Relaxed structures from a DFT study of SH on Se's site in free-standing monolayer InSe

They can include metastable forms and reference structures, such as a clean host or a free molecule. Learned potentials proposed many of the starting structures, and made any amorphous part.

A slab (HIn72SSe71, charge -1), relaxed in rev-vdW-DF2:
145
Lattice="24.2958 0 0 -12.1479 21.0408 0 0 0 21" pbc="T T F"
Se 0.05 2.366 7.71
Se 20.176 2.387 7.717
Se 10.131 19.787 7.72
Se 4.066 2.334 7.827
Se 8.101 2.341 7.846
Se 12.144 2.342 7.85
Se -2.025 5.808 7.815
Se 2.03 5.861 7.827
Se 18.211 5.862 7.847
Se -4.05 9.343 7.847
Se 0 9.348 7.838
Se 4.053 9.352 7.846
Se 16.192 9.354 7.85
Se -6.076 12.856 7.845
Se -2.024 12.859 7.837
Se 2.029 12.861 7.84
Se 6.075 12.853 7.849
Se 14.173 12.852 7.849
Se 12.158 16.347 7.844
Se -8.105 16.368 7.845
Se -4.048 16.365 7.837
Se 0.005 16.368 7.838
Se 8.09 16.351 7.85
Se -10.152 19.888 7.811
Se -6.076 19.874 7.836
Se -2.019 19.875 7.841
Se 6.151 19.916 7.85
Se 16.182 2.337 7.853
Se 6.074 5.845 7.852
Se 10.122 5.845 7.859
Se 14.17 5.845 7.859
Se 8.098 9.35 7.859
Se 12.146 9.35 7.861
Se 10.122 12.856 7.858
Se 4.065 16.378 7.85
Se 2.044 19.879 7.85
In 24.14 0.086 9.096
In 22.268 3.322 9.101
In 2.013 3.5 9.082
In 6.067 3.499 9.134
In 10.122 3.501 9.143
In 14.174 3.5 9.145
In 18.229 3.506 9.114
In -4.009 6.977 9.113
In -0.038 6.981 9.102
In 4.039 7.011 9.134
In 8.093 7.011 9.145
In 12.149 7.011 9.148
In 16.201 7.017 9.143
In -6.069 10.514 9.132
In -2.024 10.515 9.123
In 2.019 10.518 9.125
In 6.069 10.522 9.143
In 10.121 10.523 9.147
In 14.175 10.522 9.145
In -8.101 14.034 9.132
In -4.049 14.027 9.125
In 0.002 14.029 9.124
In 4.054 14.041 9.129
In 8.093 14.032 9.143
In 12.153 14.029 9.141
In -6.079 17.538 9.121
In -2.022 17.535 9.124
In 2.036 17.541 9.127
In 10.126 17.538 9.113
In -10.135 17.586 9.111
In 6.094 17.606 9.116
In -8.144 21.023 9.101
In -4.054 21.037 9.125
In 0.015 21.038 9.13
In 4.122 21.021 9.117
In 20.498 0.147 9.158
H 22.242 1.152 9.808
In 0.02 0.02 11.882
In 12.148 -0.002 11.935
In -2.001 3.517 11.886
In 1.971 3.477 11.889
In 6.047 3.498 11.939
In 10.117 3.502 11.949
In 14.182 3.501 11.949
In 18.256 3.492 11.924
In -4.024 6.992 11.925
In -0.019 7.002 11.913
In 4.028 6.995 11.939
In 16.206 7.008 11.947
In -6.071 10.515 11.938
In -2.024 10.515 11.929
In 2.019 10.516 11.93
In 6.067 10.518 11.948
In -8.102 14.033 11.937
In -4.05 14.027 11.931
In -0.001 14.026 11.93
In 4.047 14.028 11.934
In 8.098 14.039 11.948
In 12.148 14.038 11.946
In -6.08 17.538 11.928
In -2.026 17.534 11.93
In 2.027 17.535 11.934
In -10.13 17.567 11.923
In 6.069 17.553 11.928
In 10.128 17.57 11.922
In -8.118 21.029 11.911
In -4.056 21.038 11.93
In 4.063 21.026 11.929
In 8.035 21.008 11.927
In 8.089 7.009 11.95
In 12.15 7.01 11.954
In 10.121 10.524 11.953
In 14.175 10.522 11.951
S -0.011 2.333 13.006
Se 4.007 2.332 13.2
Se 8.082 2.334 13.226
Se 12.145 2.334 13.233
Se 16.215 2.334 13.217
Se 20.281 2.334 13.204
Se -2.011 5.846 13.248
Se 2 5.811 13.202
Se 6.062 5.837 13.232
Se 10.118 5.842 13.238
Se 14.175 5.843 13.239
Se 18.233 5.838 13.217
Se -4.046 9.342 13.216
Se 0 9.344 13.214
Se 4.038 9.34 13.226
Se 8.094 9.349 13.238
Se 12.147 9.352 13.239
Se 16.201 9.351 13.236
Se -6.074 12.859 13.222
Se -2.026 12.857 13.219
Se 2.021 12.854 13.221
Se 6.07 12.858 13.232
Se 10.123 12.863 13.237
Se 14.174 12.862 13.235
Se -8.106 16.374 13.215
Se -4.053 16.366 13.218
Se -0.003 16.363 13.22
Se 4.047 16.359 13.222
Se 8.104 16.382 13.216
Se 12.148 16.379 13.216
Se -10.118 19.884 13.243
Se -6.081 19.876 13.214
Se -2.03 19.871 13.22
Se 2.018 19.872 13.222
Se 10.137 19.905 13.196
Se 6.029 19.846 13.29
